Relaxed structures from a DFT study of interstitial H near the interface of Hf0.5Zr0.5O2/SiO2 on Si(001)

They can include metastable forms and reference structures, such as a clean host or a free molecule. Learned potentials proposed many of the starting structures, and made any amorphous part.

A periodic cell (H5Hf17O130Si122Zr16, charge -1), relaxed in r2SCAN:
290
Lattice="10.8885 0 0 0 10.8885 0 1.0861 -0.355 38.0228" pbc="T T T"
O 2.855 2.748 0.129
O 8.321 8.129 0.183
Si 4.036 3.872 0.286
Si 9.465 9.285 0.261
Si 1.598 1.747 0.421
Si 2.012 7.067 0.386
Si 4.109 9.405 0.42
Si 7.21 6.985 0.5
Si 7.516 1.815 0.575
Si 9.189 3.596 0.603
Si 0.248 8.169 1.544
Si 2.835 0.07 1.617
Si 8.493 0.038 1.717
Si 5.679 2.802 1.653
Si 3.039 5.482 1.725
Si 5.641 8.214 1.743
Si 8.32 5.404 1.8
Si 0.109 2.785 1.854
Si 4.278 1.401 2.981
Si 9.793 6.816 3.003
Si 1.536 9.553 3.002
Si 7.041 9.594 3.05
Si 1.568 4.179 3.075
Si 4.351 6.825 3.134
Si 9.791 1.317 3.198
Si 6.933 4.126 3.16
Si 5.638 0.051 4.389
Si 8.354 2.731 4.445
Si 2.936 2.762 4.383
Si 0.225 5.514 4.446
Si 2.919 8.213 4.391
Si 8.412 8.191 4.375
Si 0.265 -0.027 4.499
Si 5.655 5.49 4.539
Si 1.614 1.398 5.796
Si 6.986 1.39 5.79
Si 4.259 4.106 5.809
Si 9.74 4.117 5.78
Si 1.575 6.873 5.793
Si 7.065 6.861 5.811
Si 9.741 9.524 5.804
Si 4.291 9.569 5.77
Si 8.369 0.026 7.123
Si 0.217 2.752 7.139
Si 2.919 5.499 7.144
Si 5.669 8.218 7.144
Si 2.959 0.046 7.17
Si 5.643 2.757 7.151
Si 8.405 5.481 7.17
Si 0.212 8.189 7.176
Si 4.316 1.408 8.541
Si 9.725 1.385 8.492
Si 1.561 4.144 8.495
Si 7.015 4.111 8.503
Si 4.303 6.838 8.504
Si 1.576 9.562 8.514
Si 7.032 9.577 8.512
Si 9.747 6.843 8.556
Si 2.944 2.813 9.847
Si 11.064 0.007 9.857
Si 5.702 0.052 9.883
Si 8.358 2.737 9.866
Si 5.671 5.48 9.865
Si 11.101 5.47 9.896
Si 2.956 8.211 9.869
Si 8.375 8.225 9.899
Si 1.547 1.425 11.109
Si 9.701 4.106 11.217
Si 1.585 6.851 11.228
Si 7.003 6.856 11.239
Si 4.357 9.565 11.217
Si 7.047 1.378 11.299
Si 4.329 4.134 11.254
Si 9.706 9.581 11.311
Si 2.961 0.117 12.415
Si 11.032 2.671 12.501
Si 5.682 2.758 12.633
Si 8.35 5.487 12.582
Si 2.997 5.553 12.586
Si 11.104 8.188 12.609
Si 5.689 8.214 12.655
Si 8.377 0.054 12.758
Si 1.575 4.079 13.68
Si 1.634 9.662 13.761
Si 4.294 1.344 13.93
Si 7.014 4.143 13.994
Si 9.744 6.805 13.98
Si 9.685 1.507 14.084
Si 4.244 6.952 14.067
Si 7.024 9.533 14.157
Si 2.632 2.543 15.061
Si 11.05 5.207 15.101
Si 0.5 0.26 15.164
Si 3.262 8.819 15.211
Si 5.1 10.428 15.24
Si 5.853 5.769 15.292
Si 8.63 3.281 15.499
Si 8.226 7.874 15.465
O 1.589 1.408 15.604
O 10.145 3.991 15.743
O 6.996 6.847 15.746
H 0.973 5.909 16.13
O 3.053 3.349 16.415
H 8.017 4.38 16.427
H 5.359 -0.025 16.644
O 8.201 2.075 16.585
O 11.188 10.296 16.572
O 5.177 5.336 16.716
O 2.479 8.683 16.685
O 8.88 8.113 16.97
Si 1.269 9.395 17.522
Si 7.84 2.706 18.031
Si 2.578 3.403 17.956
O 6.364 3.401 18.048
O 10.035 5.932 17.976
O 1.054 3.981 18.09
Si 5.305 4.608 18.137
Si 9.782 7.519 18.186
O 11.21 8.278 18.22
O 2.673 1.922 18.586
O 9.198 3.483 18.574
O 3.79 4.256 18.648
Si 10.48 4.503 18.618
O 1.962 10.272 18.702
O 7.525 1.486 19.036
O 5.952 5.559 19.294
Si 2.065 0.773 19.521
O 9.02 7.737 19.643
O 11.448 1.272 19.91
O 6.664 10.072 20.022
O 10.734 4.784 20.2
Si 7.553 0.534 20.301
O 9.137 0.201 20.53
Si 6.374 5.195 20.811
O 2.932 0.595 20.878
Si 10.401 1.012 21.083
O 7.827 4.577 21.136
Si 9.216 7.997 21.231
Hf 6.002 8.794 21.333
O 5.291 4.15 21.463
O 6.346 6.667 21.522
O 10.391 8.961 21.596
O 7.09 1.202 21.695
O 3.269 5.751 21.714
Zr 9.749 4.468 21.805
O 10.039 2.399 21.923
O 4.144 8.235 21.952
O 9.367 6.602 22.11
O 7.867 8.566 22.056
O 2.854 3.14 22.196
Si 3.902 4.353 22.229
O 1.551 7.665 22.207
O 11.085 0.288 22.372
Si 3.022 7.171 22.426
O 5.414 10.264 22.614
Hf 3.146 1.037 22.783
O 11.315 4.787 23.177
Zr 0.694 9.224 23.157
Zr 7.596 6.614 23.345
O 2.592 9.968 23.317
Hf 6.587 0.843 23.571
O 4.894 1.926 23.606
O 1.616 1.812 23.79
O 3.856 4.573 23.895
O 6.467 4.995 23.865
Hf 10.448 1.548 23.973
O 8.869 4.86 23.974
O 8.424 1.956 24.05
O 3.343 7.18 24.101
O 5.883 7.595 24.093
Hf 1.859 3.82 24.215
Zr 4.444 9.186 24.166
O 11.479 7.827 24.734
Zr 10.437 6.014 24.774
O 8.723 7.444 24.831
O 10.63 10.631 24.793
O 6.258 10.136 24.931
Hf 5.043 5.917 25.032
O 3.725 0.31 25.132
Zr 7.53 3.605 25.067
O 10.996 3.069 25.304
O 1.398 5.464 25.512
O 6.58 1.669 25.583
Zr 4.539 2.2 25.773
O 2.704 3.014 25.966
O 5.596 4.018 25.989
Hf 2.153 7.305 26.07
O 3.713 8.745 26.093
O 6.706 6.269 26.373
O 3.772 6.025 26.572
O 8.633 9.736 26.585
O 9.789 5.985 26.662
Hf 8.307 7.57 26.832
Hf 10.536 10.432 26.84
Zr 6.832 10.63 26.809
O 1.465 0.776 26.927
O 1.272 9.112 26.936
O 8.003 3.736 26.977
Zr 3.033 10.459 26.971
O 9.937 1.459 27.12
Hf 0.928 2.715 27.204
O 4.718 0.88 27.414
O 6.519 8.787 27.629
Zr 6.497 4.913 27.947
O 1.885 6.855 28.11
O 9.96 7.91 28.109
O 7.291 1.124 28.25
O 10.396 3.913 28.269
O 2.238 3.748 28.401
Hf 8.883 2.497 28.464
O 4.898 3.648 28.509
Zr 3.355 5.457 28.564
O 8.025 6.162 28.613
Hf 9.957 5.853 28.825
O 5.21 6.394 28.928
O 10.605 10.324 28.939
O 2.774 9.685 28.964
Zr 11.709 8.503 29.061
Zr 5.608 1.868 29.27
O 0.904 1.853 29.439
O 7.293 3.455 29.479
Hf 5.776 8.319 29.464
O 5.412 10.456 29.726
O 3.726 1.484 29.967
O 11.067 6.918 30.209
Hf 2.347 2.941 30.287
O 9.249 1.867 30.36
O 2.903 5.078 30.462
O 7.382 8.189 30.463
Hf 3.61 10.345 30.601
Zr 10.88 0.476 30.674
O 9.54 4.666 30.809
O 4.419 8.457 30.981
O 0.9 9.351 30.986
O 5.831 2.508 31.331
Zr 7.911 3.242 31.493
O 1.969 0.851 31.691
O 1.036 3.669 31.73
Si 10.567 4.497 32.034
Si 7.708 8.404 32.029
O 3.483 3.346 32.167
O 7.074 4.956 32.159
Hf 11.16 7.853 32.233
O 2.392 7.204 32.344
O 9.169 7.847 32.297
O 9.875 0.109 32.399
O 7.461 9.955 32.392
Si 4.826 2.589 32.612
Zr 2.506 5.165 32.566
O 7.783 1.703 32.731
O 11.216 5.803 32.716
O 3.215 9.829 32.782
O 6.501 7.603 32.862
Si 8.395 0.245 33.027
O 4.277 1.102 32.996
Hf 4.058 7.947 33.041
Si 2.758 0.468 33.083
O 9.751 3.591 33.147
O 4.732 5.946 33.053
Si 6.379 5.949 33.194
O 5.437 3.322 33.935
O 11.199 8.719 34.016
O 1.933 0.774 34.402
O 2.431 5.217 34.527
O 8.233 0.063 34.648
O 7.193 5.837 34.602
Si 9.979 3.44 34.808
O 3.41 7.634 34.902
O 11.506 2.881 35.141
O 8.783 2.51 35.332
O 9.261 7.472 35.325
O 3.48 2.554 35.408
O 9.64 4.915 35.363
Si 1.955 1.957 35.526
Si 5.107 2.813 35.468
Si 2.442 6.478 35.545
Si 10.753 8.152 35.452
O 6.19 1.585 35.62
Si 8.492 6.065 35.566
Si 7.801 1.251 35.657
O 11.82 6.996 35.83
O 5.436 3.832 36.697
O 10.806 9.247 36.68
O 1.867 1.279 36.993
O 2.878 5.913 37.002
O 7.875 6.004 37.065
O 8.159 0.801 37.154
H 5.841 9.62 37.228
H 10.756 3.657 37.292
O 4.113 7.914 37.96

A periodic cell (H5Hf17O130Si122Zr16, charge -1), relaxed in r2SCAN:
290
Lattice="10.8885 0 0 0 10.8885 0 1.0861 -0.355 38.0228" pbc="T T T"
O 2.83 2.765 0.144
O 8.292 8.15 0.191
Si 4.015 3.884 0.284
Si 9.444 9.297 0.254
Si 1.575 1.76 0.421
Si 1.989 7.079 0.382
Si 4.083 9.423 0.42
Si 7.185 6.998 0.493
Si 7.494 1.828 0.573
Si 9.163 3.611 0.604
Si 0.221 8.179 1.541
Si 2.808 0.086 1.621
Si 8.47 0.051 1.715
Si 5.655 2.814 1.653
Si 3.014 5.495 1.724
Si 5.614 8.226 1.738
Si 8.292 5.419 1.8
Si 0.082 2.798 1.853
Si 4.249 1.417 2.982
Si 9.762 6.833 3.002
Si 1.504 9.568 3.001
Si 7.012 9.609 3.045
Si 1.538 4.195 3.072
Si 4.321 6.843 3.132
Si 9.761 1.333 3.198
Si 6.903 4.142 3.16
Si 5.606 0.065 4.387
Si 8.323 2.746 4.445
Si 2.904 2.778 4.382
Si 0.191 5.529 4.445
Si 2.888 8.229 4.39
Si 8.378 8.207 4.374
Si 0.233 -0.012 4.499
Si 5.622 5.507 4.539
Si 1.578 1.415 5.796
Si 6.951 1.407 5.788
Si 4.223 4.125 5.808
Si 9.705 4.136 5.782
Si 1.54 6.889 5.789
Si 7.028 6.882 5.812
Si 9.706 9.542 5.802
Si 4.256 9.586 5.769
Si 8.332 0.043 7.121
Si 5.605 2.774 7.149
Si 11.072 2.773 7.141
Si 2.88 5.516 7.143
Si 5.63 8.237 7.149
Si 2.922 0.062 7.169
Si 8.362 5.497 7.171
Si 11.065 8.204 7.173
Si 4.277 1.428 8.538
Si 9.682 1.409 8.488
Si 6.966 4.133 8.508
Si 1.527 4.164 8.503
Si 4.258 6.856 8.505
Si 9.709 6.858 8.549
Si 1.537 9.577 8.512
Si 6.992 9.601 8.514
Si 11.021 0.029 9.844
Si 5.659 0.08 9.886
Si 2.915 2.834 9.853
Si 8.313 2.76 9.865
Si 5.613 5.496 9.875
Si 11.058 5.49 9.897
Si 2.913 8.226 9.874
Si 8.332 8.235 9.888
Si 1.513 1.438 11.095
Si 9.646 4.135 11.218
Si 1.534 6.87 11.235
Si 6.952 6.877 11.232
Si 4.322 9.582 11.211
Si 6.986 1.426 11.307
Si 4.276 4.158 11.289
Si 9.662 9.597 11.287
Si 2.929 0.135 12.403
Si 11.011 2.708 12.474
Si 8.294 5.521 12.586
Si 2.92 5.568 12.616
Si 11.053 8.222 12.602
Si 8.291 0.036 12.718
Si 5.644 2.801 12.689
Si 5.646 8.231 12.654
Si 1.498 4.089 13.737
Si 1.622 9.663 13.745
Si 4.238 1.358 13.933
Si 9.715 1.404 13.989
Si 9.672 6.861 13.967
Si 6.965 4.226 14.063
Si 4.227 6.943 14.055
Si 6.976 9.549 14.171
Si 2.592 2.554 15.091
Si 10.909 5.24 15.096
Si 0.508 0.233 15.171
Si 8.65 3.08 15.245
Si 3.239 8.8 15.197
Si 5.047 10.442 15.242
Si 5.78 5.813 15.412
Si 8.178 7.906 15.507
O 1.526 1.427 15.617
O 9.825 4.144 15.713
O 6.881 6.972 15.777
H 0.823 5.885 16.157
O 3.073 3.339 16.407
H 5.305 -0.01 16.644
O 8.012 2.367 16.556
O 11.157 10.271 16.557
O 4.864 5.449 16.7
O 2.441 8.661 16.655
O 8.882 8.092 16.991
H 6.942 4.882 17.148
Si 1.262 9.393 17.517
Si 2.719 3.476 17.988
Si 5.595 4.659 18.014
O 10.077 5.937 18.016
Si 7.863 2.708 18.138
O 1.152 4.053 18.096
Si 9.791 7.515 18.219
O 11.208 8.299 18.242
O 6.364 3.228 18.494
O 9.269 3.495 18.53
O 2.681 1.968 18.585
O 3.992 4.23 18.611
Si 10.561 4.508 18.644
O 1.989 10.307 18.634
O 7.849 1.296 18.917
O 6.024 5.648 19.285
Si 2.073 0.8 19.479
O 9.046 7.741 19.674
O 11.431 1.239 19.866
O 6.735 10.03 19.989
O 10.781 4.757 20.23
Si 7.624 0.487 20.275
O 9.167 0.134 20.701
O 2.931 0.587 20.835
Si 6.403 5.176 20.772
Si 10.46 0.983 21.105
O 7.862 4.556 21.126
Si 9.245 7.982 21.267
Hf 6.048 8.736 21.284
O 5.325 4.143 21.454
O 7.054 1.244 21.587
O 6.384 6.628 21.551
O 10.414 8.947 21.65
O 3.288 5.733 21.713
Zr 9.763 4.446 21.818
O 10.1 2.376 21.935
O 4.195 8.209 21.958
O 9.4 6.58 22.128
O 7.889 8.54 22.07
O 2.861 3.135 22.165
Si 3.93 4.332 22.202
O 1.598 7.666 22.198
O 11.234 0.295 22.363
Si 3.063 7.152 22.425
O 5.521 10.197 22.574
Hf 3.115 1.04 22.734
O 11.338 4.787 23.183
Zr 0.755 9.215 23.166
Zr 7.61 6.58 23.348
O 2.663 9.958 23.301
Hf 6.61 0.843 23.484
O 4.885 1.865 23.547
O 1.652 1.832 23.82
O 3.89 4.533 23.882
O 6.49 4.958 23.884
Hf 10.487 1.547 23.976
O 8.452 1.928 24.011
O 8.894 4.837 23.976
O 3.375 7.153 24.099
O 5.912 7.562 24.121
Zr 4.499 9.17 24.144
Hf 1.887 3.834 24.217
O 11.513 7.821 24.733
Zr 10.457 6.011 24.769
O 8.747 7.428 24.83
O 10.668 10.625 24.781
O 6.275 10.148 24.902
Hf 5.061 5.888 25.037
Zr 7.553 3.577 25.07
O 3.733 0.303 25.15
O 11.007 3.066 25.306
O 6.589 1.67 25.522
O 1.417 5.46 25.517
Zr 4.545 2.181 25.724
O 2.724 3.02 25.974
O 5.614 3.998 26.013
Hf 2.184 7.302 26.071
O 3.738 8.741 26.079
O 6.724 6.262 26.382
O 3.792 6.013 26.577
O 8.659 9.729 26.563
O 9.808 5.978 26.661
Hf 8.327 7.561 26.823
Hf 10.562 10.425 26.831
Zr 6.867 10.634 26.77
O 1.484 0.772 26.933
O 1.298 9.11 26.934
O 8.021 3.726 26.98
Zr 3.061 10.456 26.963
O 9.952 1.45 27.109
Hf 0.95 2.712 27.2
O 4.737 0.909 27.403
O 6.535 8.807 27.618
Zr 6.513 4.911 27.951
O 1.906 6.855 28.111
O 9.981 7.908 28.101
O 7.3 1.127 28.223
O 10.41 3.905 28.269
O 2.246 3.752 28.407
Hf 8.901 2.487 28.457
O 4.905 3.678 28.55
Zr 3.381 5.455 28.571
O 8.047 6.156 28.615
Hf 9.977 5.847 28.815
O 5.227 6.411 28.929
O 10.622 10.321 28.932
O 2.794 9.677 28.967
Zr 0.839 8.499 29.055
Zr 5.615 1.868 29.252
O 0.911 1.852 29.444
O 7.307 3.441 29.475
Hf 5.788 8.336 29.451
O 5.421 10.469 29.724
O 3.733 1.487 29.963
O 11.078 6.917 30.208
Hf 2.355 2.942 30.285
O 9.253 1.853 30.359
O 2.902 5.087 30.467
O 7.394 8.204 30.452
Hf 3.62 10.352 30.599
Zr 10.888 0.472 30.669
O 9.55 4.657 30.809
O 4.439 8.468 30.985
O 0.908 9.35 30.983
O 5.841 2.499 31.331
Zr 7.918 3.235 31.483
O 1.978 0.85 31.691
O 1.046 3.665 31.737
Si 10.576 4.494 32.035
Si 7.715 8.406 32.02
O 3.494 3.35 32.163
O 7.079 4.948 32.155
Hf 11.165 7.85 32.222
O 2.398 7.207 32.343
O 9.174 7.844 32.292
O 9.885 0.107 32.402
O 7.47 9.954 32.399
Si 4.835 2.589 32.606
Zr 2.513 5.166 32.561
O 7.795 1.704 32.737
O 11.223 5.802 32.715
O 3.222 9.831 32.788
O 6.509 7.599 32.85
Si 8.405 0.245 33.028
O 4.28 1.107 33.006
O 4.737 5.946 33.05
Hf 4.065 7.949 33.031
Si 2.764 0.469 33.083
O 9.757 3.594 33.151
Si 6.384 5.947 33.183
O 5.437 3.326 33.935
O 11.199 8.72 34.011
O 1.933 0.778 34.402
O 2.432 5.221 34.529
O 7.194 5.838 34.596
O 8.239 0.066 34.652
Si 9.978 3.445 34.808
O 3.417 7.638 34.901
O 11.503 2.886 35.149
O 8.783 2.517 35.341
O 9.26 7.475 35.328
O 3.477 2.555 35.416
O 9.639 4.919 35.37
Si 10.753 8.156 35.445
Si 1.951 1.96 35.523
Si 5.104 2.817 35.463
Si 2.444 6.486 35.537
O 6.188 1.591 35.622
Si 8.489 6.068 35.56
Si 7.799 1.257 35.652
O 11.824 7.008 35.835
O 5.425 3.834 36.7
O 10.793 9.252 36.678
O 1.854 1.284 36.994
O 2.873 5.921 37.002
O 7.865 6.013 37.06
O 8.146 0.808 37.156
H 5.813 9.642 37.23
H 10.736 3.675 37.296
O 4.083 7.936 37.967

A periodic cell (H5Hf17O130Si122Zr16, charge -1), relaxed in r2SCAN:
290
Lattice="10.8885 0 0 0 10.8885 0 1.0861 -0.355 38.0228" pbc="T T T"
O 2.842 2.733 0.149
O 8.304 8.119 0.2
Si 4.023 3.857 0.293
Si 9.453 9.271 0.263
Si 1.581 1.734 0.422
Si 1.995 7.051 0.381
Si 4.092 9.394 0.432
Si 7.193 6.972 0.5
Si 7.5 1.801 0.575
Si 9.17 3.582 0.612
Si 0.229 8.148 1.549
Si 2.813 0.056 1.627
Si 8.473 0.022 1.72
Si 5.662 2.782 1.662
Si 3.016 5.465 1.728
Si 5.622 8.195 1.75
Si 8.296 5.388 1.808
Si 0.089 2.765 1.859
Si 4.256 1.383 2.99
Si 9.77 6.799 3.011
Si 1.513 9.533 3.011
Si 1.546 4.16 3.08
Si 4.327 6.807 3.139
Si 7.02 9.576 3.055
Si 9.768 1.298 3.204
Si 6.912 4.106 3.17
Si 5.613 0.029 4.398
Si 2.911 2.743 4.392
Si 2.895 8.191 4.401
Si 8.386 8.171 4.384
Si 8.332 2.708 4.455
Si 0.199 5.491 4.454
Si 5.628 5.469 4.548
Si 0.238 10.839 4.508
Si 1.586 1.377 5.806
Si 6.962 1.367 5.8
Si 4.231 4.087 5.82
Si 9.714 4.095 5.793
Si 1.55 6.847 5.801
Si 7.037 6.841 5.822
Si 4.266 9.546 5.781
Si 9.713 9.504 5.815
Si 8.339 0.002 7.139
Si 2.929 0.021 7.179
Si 5.615 2.734 7.158
Si 11.081 2.731 7.156
Si 2.89 5.475 7.16
Si 8.371 5.454 7.182
Si 5.639 8.194 7.161
Si 11.069 8.159 7.182
Si 4.291 1.383 8.546
Si 9.693 1.368 8.507
Si 1.537 4.12 8.52
Si 6.976 4.089 8.52
Si 4.271 6.814 8.523
Si 1.541 9.531 8.518
Si 7.004 9.549 8.531
Si 9.718 6.811 8.564
Si 5.666 0.028 9.895
Si 11.026 -0.027 9.858
Si 8.325 2.723 9.884
Si 2.928 2.784 9.864
Si 11.069 5.447 9.917
Si 5.631 5.452 9.893
Si 2.915 8.185 9.883
Si 8.34 8.179 9.912
Si 1.531 1.376 11.099
Si 9.653 4.102 11.245
Si 4.316 9.542 11.224
Si 7.003 1.365 11.31
Si 4.291 4.11 11.298
Si 1.543 6.835 11.255
Si 6.969 6.818 11.269
Si 9.678 9.533 11.311
Si 2.93 0.085 12.441
Si 11.027 2.645 12.459
Si 2.928 5.519 12.622
Si 8.342 5.503 12.649
Si 11.07 8.173 12.649
Si 8.294 -0.034 12.729
Si 5.653 2.732 12.682
Si 5.636 8.188 12.658
Si 1.488 4.046 13.718
Si 1.635 9.614 13.803
Si 4.246 1.322 13.957
Si 9.761 1.313 13.97
Si 6.991 4.123 14.049
Si 4.204 6.923 14.071
Si 9.708 6.867 14.077
Si 6.942 9.498 14.178
Si 2.604 2.549 15.082
Si 10.925 5.181 15.124
Si 0.546 0.198 15.237
Si 8.701 2.965 15.215
Si 5.812 5.767 15.313
Si 3.232 8.764 15.283
Si 5.041 10.41 15.275
O 1.542 1.434 15.63
Si 8.155 7.931 15.565
O 9.826 4.068 15.695
O 7.009 6.778 15.719
H 0.907 5.689 16.194
O 3.066 3.358 16.414
O 8.151 2.196 16.547
H 10.66 7.56 16.558
H 5.339 -0.037 16.667
O 5.094 5.432 16.735
O 2.453 8.62 16.743
O 11.232 10.306 16.658
O 8.596 8.258 17.1
Si 1.304 9.395 17.638
O 6.468 3.585 17.912
Si 9.934 7.591 17.934
Si 7.854 2.75 18.041
Si 2.595 3.428 17.965
O 10.024 5.92 18.017
O 1.061 3.975 18.067
Si 5.308 4.687 18.141
O 9.228 3.482 18.53
O 11.228 8.479 18.544
O 2.734 1.968 18.612
O 3.812 4.28 18.648
Si 10.501 4.528 18.636
O 2.144 10.329 18.671
O 7.438 1.552 19.015
O 5.939 5.604 19.316
Si 2.147 0.799 19.537
O 9.078 7.716 19.549
O 0.622 1.255 19.897
O 6.673 10.119 19.989
O 10.788 4.723 20.217
Si 7.561 0.571 20.275
O 9.159 0.279 20.434
Si 6.388 5.207 20.821
O 2.999 0.631 20.899
Si 10.432 1.031 21.051
O 7.84 4.568 21.097
Si 9.248 7.98 21.105
Hf 6.037 8.811 21.289
O 5.308 4.148 21.459
O 6.344 6.667 21.54
O 10.37 8.969 21.604
O 7.128 1.227 21.682
O 3.301 5.768 21.702
Zr 9.759 4.489 21.804
O 10.066 2.411 21.902
O 4.179 8.256 21.947
O 7.888 8.554 21.982
O 9.379 6.605 22.062
O 2.866 3.164 22.21
Si 3.924 4.37 22.229
O 1.58 7.685 22.174
O 11.089 0.297 22.348
Si 3.051 7.191 22.407
O 5.471 10.269 22.595
Hf 3.166 1.054 22.81
Zr 0.698 9.227 23.12
O 11.335 4.809 23.173
Zr 7.634 6.66 23.317
O 2.611 9.982 23.303
Hf 6.613 0.866 23.558
O 4.924 1.949 23.599
O 1.62 1.831 23.784
Hf 10.461 1.565 23.945
O 3.88 4.596 23.892
O 6.499 5.031 23.854
O 8.439 1.992 24.032
O 8.892 4.887 23.96
O 3.366 7.197 24.084
O 5.913 7.624 24.096
Zr 4.472 9.199 24.132
Hf 1.878 3.841 24.205
O 11.504 7.837 24.712
Zr 10.46 6.03 24.769
O 8.751 7.47 24.824
O 10.634 10.653 24.776
O 6.27 10.166 24.924
Hf 5.074 5.945 25.016
O 3.734 0.349 25.109
Zr 7.552 3.636 25.054
O 11.006 3.09 25.292
O 1.42 5.48 25.511
O 6.606 1.692 25.578
Zr 4.567 2.227 25.768
O 2.724 3.029 25.956
O 5.62 4.044 25.976
Hf 2.177 7.328 26.048
O 3.731 8.773 26.068
O 6.728 6.29 26.373
O 3.798 6.05 26.56
O 8.648 9.753 26.58
O 9.802 6 26.657
Zr 6.848 -0.239 26.798
Hf 8.325 7.589 26.821
Hf 10.552 10.453 26.817
O 1.477 0.796 26.915
O 1.286 9.131 26.918
Zr 3.049 10.481 26.944
O 8.018 3.755 26.973
O 9.951 1.478 27.115
Hf 0.937 2.734 27.183
O 4.735 0.892 27.401
O 6.532 8.807 27.624
Zr 6.511 4.931 27.937
O 1.902 6.876 28.095
O 9.975 7.924 28.103
O 7.303 1.14 28.247
O 10.409 3.928 28.266
O 2.247 3.764 28.389
Hf 8.894 2.515 28.454
O 4.911 3.656 28.489
Zr 3.365 5.474 28.542
O 8.04 6.175 28.612
Hf 9.97 5.869 28.814
O 5.219 6.408 28.923
O 2.79 9.702 28.944
O 10.622 10.339 28.925
Zr 0.836 8.52 29.043
Zr 5.619 1.881 29.261
O 0.914 1.869 29.437
O 7.3 3.467 29.476
Hf 5.783 8.335 29.452
O 5.418 10.472 29.723
O 3.735 1.5 29.96
O 11.081 6.936 30.202
Hf 2.358 2.958 30.273
O 9.258 1.88 30.354
O 2.915 5.096 30.448
O 7.386 8.202 30.456
Hf 3.612 10.359 30.587
Zr 10.889 0.49 30.658
O 9.548 4.677 30.811
O 4.426 8.473 30.976
O 0.921 9.366 30.974
O 5.842 2.516 31.332
Zr 7.922 3.252 31.482
O 1.979 0.864 31.686
O 1.049 3.687 31.723
Si 10.578 4.51 32.033
Si 7.715 8.418 32.02
O 3.495 3.364 32.157
O 7.083 4.964 32.159
Hf 11.168 7.869 32.216
O 2.399 7.222 32.339
O 9.177 7.863 32.289
O 9.886 0.115 32.389
O 7.468 9.969 32.387
Zr 2.516 5.182 32.546
Si 4.834 2.604 32.608
O 7.8 1.717 32.732
O 11.225 5.82 32.711
O 3.226 9.844 32.782
O 6.512 7.615 32.858
Si 8.407 0.256 33.017
O 4.281 1.122 33.006
O 4.74 5.96 33.043
Hf 4.065 7.963 33.03
Si 2.766 0.482 33.077
O 9.769 3.602 33.15
Si 6.386 5.962 33.185
O 5.436 3.336 33.939
O 11.2 8.722 34.014
O 1.935 0.784 34.397
O 2.439 5.221 34.515
O 8.245 0.069 34.641
O 7.193 5.845 34.6
Si 9.986 3.446 34.807
O 3.419 7.638 34.899
O 11.51 2.888 35.155
O 8.792 2.515 35.338
O 9.262 7.473 35.333
O 3.483 2.554 35.422
O 9.641 4.918 35.371
Si 10.757 8.15 35.446
Si 1.956 1.959 35.525
Si 5.109 2.815 35.465
Si 2.449 6.48 35.531
Si 7.807 1.255 35.647
O 6.196 1.589 35.614
Si 8.491 6.066 35.563
O 11.828 6.999 35.828
O 5.432 3.82 36.711
O 10.8 9.236 36.688
O 1.861 1.272 36.992
O 2.877 5.907 36.994
O 8.153 0.798 37.149
O 7.868 6 37.063
H 5.826 9.613 37.244
H 10.741 3.648 37.304
O 4.094 7.906 37.975
